Relaxed surfaces of NaNiO2 (C2/m)

Miller indices refer to the conventional cell with roughly a = 5.3 Å, b = 2.9 Å, c = 5.6 Å, beta = 110.5°. A slab's termination, or an adsorbate's site, needn't be the most stable one. Unless it was free, the lattice is the bulk crystal's, which may come from another functional.

A (001) slab (8 Na, 8 Ni and 16 O atoms), relaxed in r2SCAN+U:
32
Lattice="5.3384 0 0 0 5.6622 0 0 0 25.2294" pbc="T T F"
Na 5.273 0.211 6.434
Na 2.605 4.049 6.435
O 0.88 4.285 7.706
O 3.549 5.636 7.706
O 0.939 1.455 7.773
O 3.607 2.803 7.775
Ni 1.678 0.023 8.755
Ni 4.326 1.416 8.766
Ni 1.656 2.841 8.766
Ni 4.347 4.234 8.756
O 5.072 0.006 9.78
O 2.424 1.42 9.804
O 5.097 2.833 9.802
O 2.403 4.25 9.781
Na 3.344 0.002 11.363
Na 0.677 1.418 11.365
Na 3.348 2.831 11.363
Na 0.675 4.25 11.366
O 1.598 0.001 12.925
O 4.287 1.416 12.949
O 1.619 2.835 12.948
O 4.266 4.251 12.927
Ni 5.035 0.006 13.963
Ni 2.345 1.399 13.973
Ni 5.014 2.849 13.973
Ni 2.366 4.243 13.963
O 0.472 1.446 15.023
O 3.141 2.797 15.024
O 0.417 4.28 14.953
O 3.085 5.627 14.955
Na 4.085 1.211 16.295
Na 1.415 3.033 16.294

A (001) slab with H added as an adsorbate (1 H, 8 Na, 8 Ni and 16 O atoms, net moment 1 μB), relaxed in r2SCAN+U with the first 10 atoms held:
33
Lattice="5.3384 0 0 0 5.6622 0 0 0 25.2294" pbc="T T F"
Na 5.273 0.211 6.434
Na 2.605 4.049 6.435
O 0.88 4.285 7.706
O 3.549 5.636 7.706
O 0.939 1.455 7.773
O 3.607 2.803 7.775
Ni 1.678 0.023 8.755
Ni 4.326 1.416 8.766
Ni 1.656 2.841 8.766
Ni 4.347 4.234 8.756
O 5.061 0.009 9.788
O 2.433 1.417 9.802
O 5.101 2.834 9.8
O 2.404 4.249 9.779
Na 3.365 2.812 11.348
Na 0.661 4.248 11.348
Na 0.691 1.454 11.357
Na 3.335 5.66 11.404
O 1.482 0.023 12.841
O 1.747 2.892 12.956
O 4.213 4.146 12.976
O 4.351 1.478 13.077
Ni 2.499 4.328 13.885
Ni 5.203 0.04 13.959
Ni 2.499 1.443 13.991
Ni 5.275 2.878 13.956
O 0.742 4.318 14.863
O 3.39 5.619 14.909
O 0.794 1.584 15.03
H 3.953 3.862 16.334
Na 4.408 1.061 16.514
Na 1.5 3.149 16.599
O 3.742 3.097 16.88

A (001) slab with H added as an adsorbate (1 H, 8 Na, 8 Ni and 16 O atoms, net moment 1 μB), relaxed in r2SCAN+U with the first 10 atoms held:
33
Lattice="5.3384 0 0 0 5.6622 0 0 0 25.2294" pbc="T T F"
Na 5.273 0.211 6.434
Na 2.605 4.049 6.435
O 0.88 4.285 7.706
O 3.549 5.636 7.706
O 0.939 1.455 7.773
O 3.607 2.803 7.775
Ni 1.678 0.023 8.755
Ni 4.326 1.416 8.766
Ni 1.656 2.841 8.766
Ni 4.347 4.234 8.756
O 5.064 0.007 9.787
O 2.433 1.417 9.8
O 5.099 2.835 9.799
O 2.403 4.249 9.781
Na 0.675 1.443 11.344
Na 3.357 2.828 11.354
Na 0.677 4.249 11.366
Na 3.338 5.65 11.393
O 1.498 0.056 12.871
O 1.702 2.801 12.943
O 4.279 4.163 12.959
O 4.279 1.486 13.063
Ni 2.463 1.415 13.943
Ni 5.256 2.896 13.943
Ni 2.473 4.345 13.918
Ni 5.152 0.06 13.968
O 3.378 0.103 14.944
O 0.598 4.328 14.922
O 0.839 1.596 15.006
H 4.19 3.777 16.299
Na 4.497 1.043 16.57
Na 1.581 3.197 16.57
O 3.791 3.095 16.851

A (001) slab with H added as an adsorbate (1 H, 8 Na, 8 Ni and 16 O atoms, net moment 1 μB), relaxed in r2SCAN+U with the first 10 atoms held:
33
Lattice="5.3384 0 0 0 5.6622 0 0 0 25.2294" pbc="T T F"
Na 5.273 0.211 6.434
Na 2.605 4.049 6.435
O 0.88 4.285 7.706
O 3.549 5.636 7.706
O 0.939 1.455 7.773
O 3.607 2.803 7.775
Ni 1.678 0.023 8.755
Ni 4.326 1.416 8.766
Ni 1.656 2.841 8.766
Ni 4.347 4.234 8.756
O 5.076 0.004 9.774
O 2.425 1.422 9.804
O 5.099 2.833 9.804
O 2.399 4.246 9.786
Na 3.337 0.001 11.342
Na 0.683 1.402 11.373
Na 3.369 2.829 11.372
Na 0.66 4.252 11.37
O 4.28 1.353 12.88
O 4.277 4.339 12.941
O 1.643 2.849 12.984
O 1.575 5.609 12.987
Ni 2.498 4.248 13.901
Ni 5.045 0.047 14.002
Ni 2.368 1.396 13.983
Ni 5.061 2.836 13.95
O 3.214 2.833 15.025
O 3.077 5.643 14.967
O 0.559 1.408 15.055
O 0.077 4.433 15.487
H 4.491 4.173 15.637
Na 4.182 1.16 16.314
Na 1.474 3.028 16.267

A (001) slab with H added as an adsorbate (1 H, 8 Na, 8 Ni and 16 O atoms, net moment 1 μB), relaxed in r2SCAN+U with the first 10 atoms held:
33
Lattice="5.3384 0 0 0 5.6622 0 0 0 25.2294" pbc="T T F"
Na 5.273 0.211 6.434
Na 2.605 4.049 6.435
O 0.88 4.285 7.706
O 3.549 5.636 7.706
O 0.939 1.455 7.773
O 3.607 2.803 7.775
Ni 1.678 0.023 8.755
Ni 4.326 1.416 8.766
Ni 1.656 2.841 8.766
Ni 4.347 4.234 8.756
O 5.074 0.007 9.782
O 2.424 1.418 9.805
O 5.103 2.835 9.793
O 2.399 4.252 9.786
Na 3.346 2.837 11.341
Na 3.365 0.011 11.372
Na 0.678 1.432 11.377
Na 0.662 4.257 11.366
O 4.278 1.49 12.882
O 4.28 4.191 12.927
O 1.608 2.881 13.004
O 1.608 5.643 12.982
Ni 2.502 4.265 13.9
Ni 5.095 0.039 13.972
Ni 2.385 1.431 13.979
Ni 5.049 2.846 13.984
O 3.211 2.84 15.017
O 3.109 5.656 14.956
O 0.562 1.556 15.059
O 0.093 4.309 15.492
H 4.485 4.235 15.683
Na 4.199 1.207 16.291
Na 1.55 3.07 16.342

A (001) slab with H added as an adsorbate (1 H, 8 Na, 8 Ni and 16 O atoms, net moment 1 μB), relaxed in r2SCAN+U with the first 10 atoms held:
33
Lattice="5.3384 0 0 0 5.6622 0 0 0 25.2294" pbc="T T F"
Na 5.273 0.211 6.434
Na 2.605 4.049 6.435
O 0.88 4.285 7.706
O 3.549 5.636 7.706
O 0.939 1.455 7.773
O 3.607 2.803 7.775
Ni 1.678 0.023 8.755
Ni 4.326 1.416 8.766
Ni 1.656 2.841 8.766
Ni 4.347 4.234 8.756
O 5.063 0.01 9.788
O 2.433 1.414 9.8
O 5.099 2.836 9.799
O 2.404 4.249 9.778
Na 3.358 2.795 11.35
Na 0.69 1.461 11.356
Na 0.663 4.265 11.354
Na 3.341 5.65 11.398
O 1.513 0.049 12.867
O 1.705 2.906 12.916
O 4.205 4.12 12.969
O 4.36 1.445 13.075
Ni 2.501 4.29 13.878
Ni 5.198 0.013 13.967
Ni 2.442 1.376 13.997
Ni 5.269 2.852 13.951
O 0.765 4.292 14.846
O 3.43 5.52 14.934
O 0.731 1.567 15.062
H 3.798 3.875 16.265
Na 4.345 1.048 16.513
Na 1.391 3.135 16.615
O 3.64 3.074 16.78

A (001) slab with H added as an adsorbate (1 H, 8 Na, 8 Ni and 16 O atoms, net moment 1 μB), relaxed in r2SCAN+U with the first 10 atoms held:
33
Lattice="5.3384 0 0 0 5.6622 0 0 0 25.2294" pbc="T T F"
Na 5.273 0.211 6.434
Na 2.605 4.049 6.435
O 0.88 4.285 7.706
O 3.549 5.636 7.706
O 0.939 1.455 7.773
O 3.607 2.803 7.775
Ni 1.678 0.023 8.755
Ni 4.326 1.416 8.766
Ni 1.656 2.841 8.766
Ni 4.347 4.234 8.756
O 5.065 0.007 9.786
O 2.432 1.42 9.797
O 5.097 2.835 9.806
O 2.405 4.248 9.778
Na 3.359 0 11.391
Na 0.672 1.434 11.354
Na 3.35 2.834 11.357
Na 0.669 4.244 11.355
O 1.583 0.013 12.783
O 1.713 2.832 12.955
O 4.186 1.518 13.077
O 4.183 4.147 13.058
Ni 5.19 0.003 13.95
Ni 2.434 1.381 13.937
Ni 2.437 4.287 13.919
Ni 5.225 2.84 13.978
O 0.8 4.192 14.912
O 3.164 5.656 14.946
O 0.811 1.509 14.963
H 4.202 3.663 16.312
Na 4.484 0.859 16.486
Na 1.623 3 16.583
O 3.863 2.922 16.825

A (001) slab (8 Na, 8 Ni and 16 O atoms), relaxed in r2SCAN+U with the first 10 atoms held:
32
Lattice="5.3384 0 0 0 5.6622 0 0 0 25.2294" pbc="T T F"
Na 5.273 0.211 6.434
Na 2.605 4.049 6.435
O 0.88 4.285 7.706
O 3.549 5.636 7.706
O 0.939 1.455 7.773
O 3.607 2.803 7.775
Ni 1.678 0.023 8.755
Ni 4.326 1.416 8.766
Ni 1.656 2.841 8.766
Ni 4.347 4.234 8.756
O 5.064 0.01 9.788
O 2.433 1.414 9.801
O 5.1 2.836 9.799
O 2.404 4.249 9.779
Na 0.69 1.461 11.355
Na 3.36 2.795 11.352
Na 0.662 4.263 11.356
Na 3.343 5.65 11.399
O 1.504 0.046 12.871
O 1.708 2.905 12.92
O 4.208 4.12 12.972
O 4.367 1.451 13.073
Ni 2.505 4.298 13.876
Ni 5.196 0.015 13.973
Ni 2.44 1.373 13.988
Ni 5.279 2.854 13.957
O 0.773 4.286 14.866
O 3.427 5.538 14.912
O 0.732 1.576 15.071
Na 4.468 0.747 16.633
Na 1.517 3.097 16.655
O 3.764 2.817 17.232
